Orthorhombic Ti3AlO from first principles

Ti3AlO was derived from Ti3GaO (Cmcm; itself a constructed crystal) by replacing Ga by In, then replacing In by Al.

Structure relaxed by r2SCAN in the program VASP. Relaxed separately: the machine-learned potential SevenNet-0.

Computing times, on virtual CPUs of a shared Intel Xeon server
Method | k-points | One run
r2SCAN (VASP) | 11×11×4 | not given
r2SCAN (GPAW) | 11×11×4 | 26 min on 8 CPUs
SevenNet-0 | n/a | under 1 s on 1 CPU
PBEsol+DMFT (w2dynamics) | 12×12×4 | not given
One run is the wall time to compute the 10-atom cell from scratch, at fixed geometry with those k-points, plus any analysis of its bands, orbitals and charges, which differs between methods. DMFT's k-points and times are for primitive cells, which can have fewer atoms, and one run covers its bands and all the iterations of its loop.

The density of states is a broadened average over interpolated bands, and can be 20% or more from the value at the Fermi level itself. The k-mesh alone can make changes of about 3% in the density of states, so its trend here is hardly resolved.

Method | Formation energy (eV/atom) | Volume per atom (Å³) | Bulk modulus (GPa) | Density of states within 0.4 eV of E_F (states/eV per atom)
r2SCAN | −1.404 | 13.74 | n/a | 0.59
SevenNet-0 | −1.221 | 14.03 | 122 | n/a

It has no band gap in r2SCAN, and the states at the Fermi level are mainly Ti d. Dynamical mean-field theory (PBEsol+DMFT in w2dynamics; U = 4.6 eV and J = 0.57 eV on Ti d; a static U of 8 eV on O p) describes the paramagnet at 600 K. Such results depend on U and J, and some true Mott insulators stay metals. The paramagnet is a Fermi liquid. It has a mass enhancement of 1.2 and no large unscreened d moment.

At 0 K, SevenNet-0 finds no imaginary vibration in a supercell of 80 atoms.

The crystal is orthorhombic (Cmcm). Its primitive cell in extended XYZ format, in Å:
10
Lattice="1.513 -5.3455 0 1.513 5.3455 0 0 0 8.4959" pbc="T T T"
O 0 0 0
O 0 0 4.248
Ti 1.513 -4.989 2.124
Ti 1.513 4.989 6.372
Ti 1.513 -1.404 0.253
Ti 1.513 1.404 8.243
Ti 1.513 1.404 4.501
Ti 1.513 -1.404 3.995
Al 1.513 2.644 2.124
Al 1.513 -2.644 6.372